Relaxed surfaces of InGaBi2 (P-4m2)

Miller indices refer to the conventional cell with roughly a = 4.7 Å, c = 5.0 Å. A slab's termination, or an adsorbate's site, needn't be the most stable one. Unless it was free, the lattice is the bulk crystal's, which may come from another functional.

A (001) slab (6 Bi, 3 Ga and 3 In atoms), relaxed in PBEsol:
12
Lattice="4.7681 0 0 0 4.7681 0 0 0 27.9319" pbc="T T F"
Bi 2.384 0 7.365
In 0 0 9.118
Ga 2.384 2.384 9.108
Bi 0 2.384 11.02
Bi 2.384 0 12.087
In 0 0 13.966
Ga 2.384 2.384 13.966
Bi 0 2.384 15.845
Bi 2.384 0 16.912
In 0 0 18.814
Ga 2.384 2.384 18.824
Bi 0 2.384 20.567

A (102) slab (14 Bi, 7 Ga and 7 In atoms), relaxed in PBEsol with the first 14 atoms held:
28
Lattice="4.7681 0 0 0 10.6946 0 0 0 29.7102" pbc="T T F"
Bi 0 1.4 11.547
Bi 2.384 9.492 11.688
In 0 4.383 12.157
Ga 2.384 2.257 13.236
Bi 0 7.843 13.705
Bi 2.384 5.241 13.847
In 0 0.131 14.315
Ga 2.384 8.7 15.395
Bi 0 3.591 15.864
Bi 2.384 0.989 16.005
In 0 6.575 16.474
Ga 2.384 4.449 17.553
Bi 0 10.034 18.022
Bi 2.384 7.432 18.163
Bi 0 9.916 7.339
In 0 2.019 8.167
Ga 2.384 10.68 8.932
Bi 0 5.642 9.456
Bi 2.384 2.992 9.7
In 0 8.606 10.005
Ga 2.384 6.496 11.073
In 0 2.326 18.631
Ga 2.384 0.23 19.7
Bi 2.384 3.186 20.237
Bi 0 5.797 20.157
In 0 8.854 20.764
Ga 2.384 6.941 21.362
Bi 2.384 9.624 22.345

A (101) slab (10 Bi, 5 Ga and 5 In atoms), relaxed in PBEsol with the first 8 atoms held:
20
Lattice="4.7681 0 0 0 6.795 0 0 0 29.747" pbc="T T F"
Bi 2.384 4.799 11.957
Ga 2.384 1.776 12.326
In 0 0.103 14.024
Bi 0 3.876 14.393
Bi 2.384 1.453 15.354
Ga 2.384 5.226 15.723
In 0 3.553 17.421
Bi 0 0.53 17.79
In 0 0.011 7.521
Bi 0 3.817 7.643
Bi 2.384 1.413 8.747
Ga 2.384 5.137 8.95
In 0 3.462 10.617
Bi 0 0.401 10.955
Bi 2.384 4.855 18.822
Ga 2.384 1.823 19.164
In 0 0.149 20.775
Bi 0 3.852 21.158
Ga 2.384 5.324 21.978
Bi 2.384 1.446 22.108

A (112) slab (14 Bi, 7 Ga and 7 In atoms), relaxed in PBEsol:
28
Lattice="6.7431 0 0 0 8.301 0 0 0 27.3698" pbc="T T F"
Bi 5.074 0.638 7.395
In 0.207 3.044 7.861
Ga 3.313 2.884 8.112
Bi 4.846 5.341 8.529
Bi 1.526 6.089 9.094
Ga 6.689 0.225 9.726
In 3.338 0.125 9.764
Bi 1.613 2.534 10.636
Bi 5.03 3.261 10.887
Ga 3.377 5.779 11.515
In 0.038 5.661 11.686
Bi 5.143 8.161 12.215
Bi 1.808 0.451 13.198
Ga 0.031 2.908 13.685
In 3.627 2.908 13.685
Bi 1.808 5.365 14.171
Bi 5.143 5.956 15.155
In 0.038 0.155 15.684
Ga 3.377 0.037 15.855
Bi 5.03 2.556 16.482
Bi 1.613 3.282 16.734
Ga 6.689 5.591 17.643
In 3.338 5.692 17.606
Bi 1.526 8.029 18.276
Bi 4.846 0.475 18.84
Ga 3.313 2.932 19.258
In 0.207 2.772 19.509
Bi 5.074 5.178 19.974
